Relaxed structures from a DFT study of CH3CH2CH3 adsorbed on Rh(111)

They can include metastable forms and reference structures, such as a clean host or a free molecule. Learned potentials proposed many of the starting structures, and made any amorphous part.

A slab (C3H8Rh64), relaxed in rev-vdW-DF2 with the first 32 atoms held:
75
Lattice="10.7803 0 0 -5.3901 9.336 0 0 0 25" pbc="T T F"
Rh 0 1.556 6
Rh 2.695 1.556 6
Rh 5.39 1.556 6
Rh 8.085 1.556 6
Rh -1.347 3.89 6
Rh 1.347 3.89 6
Rh 4.043 3.89 6
Rh 6.738 3.89 6
Rh -2.695 6.224 6
Rh 0 6.224 6
Rh 2.695 6.224 6
Rh 5.39 6.224 6
Rh -4.043 8.558 6
Rh -1.348 8.558 6
Rh 1.348 8.558 6
Rh 4.043 8.558 6
Rh 1.347 0.778 8.2
Rh 4.043 0.778 8.2
Rh 6.738 0.778 8.2
Rh 9.433 0.778 8.2
Rh 0 3.112 8.2
Rh 2.695 3.112 8.2
Rh 5.39 3.112 8.2
Rh 8.085 3.112 8.2
Rh -1.347 5.446 8.2
Rh 1.347 5.446 8.2
Rh 4.043 5.446 8.2
Rh 6.738 5.446 8.2
Rh -2.695 7.78 8.2
Rh 0 7.78 8.2
Rh 2.695 7.78 8.2
Rh 5.39 7.78 8.2
Rh 2.69 0.003 10.365
Rh 5.384 0.003 10.365
Rh 8.08 0.003 10.364
Rh 10.775 0.003 10.364
Rh 1.342 2.337 10.366
Rh 4.037 2.338 10.366
Rh 6.731 2.338 10.367
Rh 9.427 2.337 10.364
Rh -0.005 4.672 10.369
Rh 2.688 4.672 10.37
Rh 5.384 4.671 10.366
Rh 8.08 4.671 10.365
Rh -1.352 7.005 10.369
Rh 1.341 7.004 10.369
Rh 4.037 7.005 10.366
Rh 6.732 7.005 10.365
Rh -0.009 1.558 12.53
Rh 2.688 1.558 12.532
Rh 5.382 1.561 12.533
Rh 8.077 1.561 12.533
Rh -1.362 3.89 12.528
Rh 1.341 3.887 12.537
Rh 4.039 3.892 12.532
Rh 6.729 3.895 12.533
Rh -2.707 6.228 12.532
Rh -0.012 6.231 12.546
Rh 2.695 6.231 12.537
Rh 5.385 6.229 12.532
Rh -4.051 8.563 12.533
Rh -1.357 8.566 12.532
Rh 1.34 8.57 12.528
Rh 4.036 8.565 12.53
H 0.089 6.173 14.778
H 1.304 3.967 15.024
H 2.607 6.214 15.027
H -0.327 3.895 15.741
C 0.578 5.888 15.749
H 1.86 7.662 15.748
C 0.661 4.372 15.836
C 1.936 6.568 15.839
H -0.103 6.282 16.523
H 1.113 4.049 16.787
H 2.439 6.332 16.79

A slab (C3H8Rh64), relaxed in rev-vdW-DF2 with the first 32 atoms held:
75
Lattice="10.7803 0 0 -5.3901 9.336 0 0 0 25" pbc="T T F"
Rh 0 1.556 6
Rh 2.695 1.556 6
Rh 5.39 1.556 6
Rh 8.085 1.556 6
Rh -1.347 3.89 6
Rh 1.347 3.89 6
Rh 4.043 3.89 6
Rh 6.738 3.89 6
Rh -2.695 6.224 6
Rh 0 6.224 6
Rh 2.695 6.224 6
Rh 5.39 6.224 6
Rh -4.043 8.558 6
Rh -1.348 8.558 6
Rh 1.348 8.558 6
Rh 4.043 8.558 6
Rh 1.347 0.778 8.2
Rh 4.043 0.778 8.2
Rh 6.738 0.778 8.2
Rh 9.433 0.778 8.2
Rh 0 3.112 8.2
Rh 2.695 3.112 8.2
Rh 5.39 3.112 8.2
Rh 8.085 3.112 8.2
Rh -1.347 5.446 8.2
Rh 1.347 5.446 8.2
Rh 4.043 5.446 8.2
Rh 6.738 5.446 8.2
Rh -2.695 7.78 8.2
Rh 0 7.78 8.2
Rh 2.695 7.78 8.2
Rh 5.39 7.78 8.2
Rh 2.688 0.004 10.369
Rh 5.384 0.003 10.366
Rh 8.08 0.004 10.366
Rh 10.775 0.004 10.369
Rh 1.341 2.337 10.369
Rh 4.037 2.337 10.366
Rh 6.732 2.337 10.365
Rh 9.428 2.337 10.369
Rh -0.006 4.671 10.366
Rh 2.689 4.671 10.364
Rh 5.385 4.671 10.364
Rh 8.08 4.671 10.365
Rh -1.354 7.006 10.366
Rh 1.341 7.006 10.367
Rh 4.037 7.005 10.364
Rh 6.732 7.005 10.366
Rh -0.012 1.563 12.547
Rh 2.694 1.563 12.536
Rh 5.384 1.561 12.532
Rh 8.073 1.56 12.532
Rh -1.357 3.899 12.532
Rh 1.341 3.903 12.528
Rh 4.036 3.897 12.53
Rh 6.729 3.895 12.533
Rh -2.702 6.227 12.532
Rh -0.008 6.229 12.534
Rh 2.687 6.229 12.533
Rh 5.381 6.227 12.53
Rh -4.049 8.555 12.536
Rh -1.352 8.561 12.532
Rh 1.339 8.563 12.534
Rh 4.028 8.558 12.528
H 0.053 1.527 14.741
H 2.563 1.581 15.074
H -4.123 8.666 15.074
C 0.513 1.262 15.734
H 1.785 3.043 15.733
H 5.003 8.604 15.733
C 1.863 1.952 15.853
C -4.795 9.084 15.853
H -0.197 1.671 16.474
H 2.333 1.743 16.828
H -4.377 8.783 16.828

A slab (C3H8Rh64), relaxed in rev-vdW-DF2 with the first 32 atoms held:
75
Lattice="10.7803 0 0 -5.3901 9.336 0 0 0 25" pbc="T T F"
Rh 0 1.556 6
Rh 2.695 1.556 6
Rh 5.39 1.556 6
Rh 8.085 1.556 6
Rh -1.347 3.89 6
Rh 1.347 3.89 6
Rh 4.043 3.89 6
Rh 6.738 3.89 6
Rh -2.695 6.224 6
Rh 0 6.224 6
Rh 2.695 6.224 6
Rh 5.39 6.224 6
Rh -4.043 8.558 6
Rh -1.348 8.558 6
Rh 1.348 8.558 6
Rh 4.043 8.558 6
Rh 1.347 0.778 8.2
Rh 4.043 0.778 8.2
Rh 6.738 0.778 8.2
Rh 9.433 0.778 8.2
Rh 0 3.112 8.2
Rh 2.695 3.112 8.2
Rh 5.39 3.112 8.2
Rh 8.085 3.112 8.2
Rh -1.347 5.446 8.2
Rh 1.347 5.446 8.2
Rh 4.043 5.446 8.2
Rh 6.738 5.446 8.2
Rh -2.695 7.78 8.2
Rh 0 7.78 8.2
Rh 2.695 7.78 8.2
Rh 5.39 7.78 8.2
Rh 2.69 0.003 10.364
Rh 5.385 0.003 10.368
Rh 8.079 0.003 10.369
Rh 10.774 0.004 10.364
Rh 1.342 2.337 10.365
Rh 4.037 2.337 10.365
Rh 6.732 2.337 10.366
Rh 9.427 2.337 10.365
Rh -0.006 4.672 10.367
Rh 2.689 4.672 10.367
Rh 5.384 4.671 10.366
Rh 8.079 4.671 10.366
Rh -1.353 7.005 10.365
Rh 1.342 7.006 10.371
Rh 4.036 7.005 10.366
Rh 6.732 7.006 10.365
Rh -0.008 1.56 12.533
Rh 2.687 1.561 12.532
Rh 5.381 1.564 12.532
Rh 8.079 1.564 12.531
Rh -1.357 3.893 12.532
Rh 1.339 3.891 12.532
Rh 4.036 3.892 12.532
Rh 6.73 3.894 12.534
Rh -2.706 6.228 12.531
Rh -0.014 6.223 12.536
Rh 2.693 6.222 12.537
Rh 5.386 6.228 12.53
Rh -4.051 8.563 12.532
Rh -1.362 8.565 12.528
Rh 1.34 8.566 12.547
Rh 4.041 8.565 12.527
H 1.343 8.471 14.75
H 2.617 6.305 15.045
H 0.022 6.333 15.065
H -0.838 7.739 15.743
H 3.517 7.687 15.724
C 1.342 7.929 15.737
C 2.603 7.084 15.837
C 0.062 7.115 15.852
H 1.357 8.737 16.487
H 0.007 6.594 16.822
H 2.653 6.555 16.802

A slab (C3H8Rh64), relaxed in rev-vdW-DF2 with the first 32 atoms held:
75
Lattice="10.7803 0 0 -5.3901 9.336 0 0 0 25" pbc="T T F"
Rh 0 1.556 6
Rh 2.695 1.556 6
Rh 5.39 1.556 6
Rh 8.085 1.556 6
Rh -1.347 3.89 6
Rh 1.347 3.89 6
Rh 4.043 3.89 6
Rh 6.738 3.89 6
Rh -2.695 6.224 6
Rh 0 6.224 6
Rh 2.695 6.224 6
Rh 5.39 6.224 6
Rh -4.043 8.558 6
Rh -1.348 8.558 6
Rh 1.348 8.558 6
Rh 4.043 8.558 6
Rh 1.347 0.778 8.2
Rh 4.043 0.778 8.2
Rh 6.738 0.778 8.2
Rh 9.433 0.778 8.2
Rh 0 3.112 8.2
Rh 2.695 3.112 8.2
Rh 5.39 3.112 8.2
Rh 8.085 3.112 8.2
Rh -1.347 5.446 8.2
Rh 1.347 5.446 8.2
Rh 4.043 5.446 8.2
Rh 6.738 5.446 8.2
Rh -2.695 7.78 8.2
Rh 0 7.78 8.2
Rh 2.695 7.78 8.2
Rh 5.39 7.78 8.2
Rh 2.689 0.005 10.368
Rh 5.384 0.004 10.366
Rh 8.079 0.004 10.366
Rh 10.775 0.004 10.366
Rh 1.343 2.337 10.368
Rh 4.037 2.337 10.371
Rh 6.731 2.337 10.367
Rh 9.427 2.337 10.365
Rh -0.006 4.671 10.364
Rh 2.69 4.671 10.366
Rh 5.384 4.671 10.367
Rh 8.079 4.671 10.365
Rh -1.353 7.005 10.364
Rh 1.342 7.005 10.365
Rh 4.037 7.006 10.366
Rh 6.732 7.006 10.365
Rh -0.011 1.56 12.532
Rh 2.684 1.559 12.546
Rh 5.391 1.558 12.538
Rh 8.081 1.561 12.532
Rh -1.355 3.895 12.532
Rh 1.334 3.899 12.528
Rh 4.037 3.903 12.537
Rh 6.734 3.897 12.531
Rh -2.703 6.229 12.533
Rh -0.008 6.229 12.532
Rh 2.686 6.232 12.53
Rh 5.383 6.231 12.532
Rh -4.052 8.56 12.532
Rh -1.355 8.556 12.527
Rh 1.342 8.56 12.53
Rh 4.035 8.563 12.534
H 2.8 1.626 14.787
H 5.322 1.583 14.998
H 4.024 3.831 15.007
H 4.583 0.138 15.735
C 3.304 1.914 15.749
H 2.404 3.909 15.745
C 4.662 1.232 15.822
C 3.391 3.431 15.829
H 2.635 1.525 16.535
H 5.181 1.471 16.763
H 3.857 3.757 16.772

A slab (C3H8Rh64), relaxed in rev-vdW-DF2 with the first 32 atoms held:
75
Lattice="10.7803 0 0 -5.3901 9.336 0 0 0 25" pbc="T T F"
Rh 0 1.556 6
Rh 2.695 1.556 6
Rh 5.39 1.556 6
Rh 8.085 1.556 6
Rh -1.347 3.89 6
Rh 1.347 3.89 6
Rh 4.043 3.89 6
Rh 6.738 3.89 6
Rh -2.695 6.224 6
Rh 0 6.224 6
Rh 2.695 6.224 6
Rh 5.39 6.224 6
Rh -4.043 8.558 6
Rh -1.348 8.558 6
Rh 1.348 8.558 6
Rh 4.043 8.558 6
Rh 1.347 0.778 8.2
Rh 4.043 0.778 8.2
Rh 6.738 0.778 8.2
Rh 9.433 0.778 8.2
Rh 0 3.112 8.2
Rh 2.695 3.112 8.2
Rh 5.39 3.112 8.2
Rh 8.085 3.112 8.2
Rh -1.347 5.446 8.2
Rh 1.347 5.446 8.2
Rh 4.043 5.446 8.2
Rh 6.738 5.446 8.2
Rh -2.695 7.78 8.2
Rh 0 7.78 8.2
Rh 2.695 7.78 8.2
Rh 5.39 7.78 8.2
Rh 2.691 0.003 10.369
Rh 5.383 0.003 10.369
Rh 8.079 0.004 10.365
Rh 10.774 0.003 10.364
Rh 1.342 2.337 10.365
Rh 4.037 2.336 10.369
Rh 6.732 2.338 10.366
Rh 9.427 2.338 10.364
Rh -0.006 4.671 10.365
Rh 2.689 4.671 10.366
Rh 5.384 4.671 10.366
Rh 8.08 4.671 10.365
Rh -1.353 7.006 10.369
Rh 1.341 7.006 10.366
Rh 4.037 7.005 10.367
Rh 6.732 7.006 10.366
Rh -0.011 1.56 12.53
Rh 2.682 1.566 12.536
Rh 5.388 1.565 12.535
Rh 8.08 1.561 12.531
Rh -1.356 3.894 12.533
Rh 1.339 3.896 12.532
Rh 4.035 3.898 12.532
Rh 6.73 3.896 12.532
Rh -2.705 6.225 12.531
Rh -0.006 6.225 12.531
Rh 2.688 6.228 12.534
Rh 5.382 6.228 12.533
Rh -4.058 8.559 12.528
Rh -1.355 8.558 12.548
Rh 1.347 8.559 12.528
Rh 4.035 8.563 12.533
H -1.361 8.632 14.739
H 2.736 1.446 15.078
H 5.332 1.44 15.088
H 1.851 0.042 15.729
H 6.206 0.03 15.739
C -1.362 9.158 15.735
C 5.301 0.644 15.861
C 2.759 0.652 15.854
H -1.367 8.335 16.47
H 5.354 1.148 16.84
H 2.705 1.159 16.831
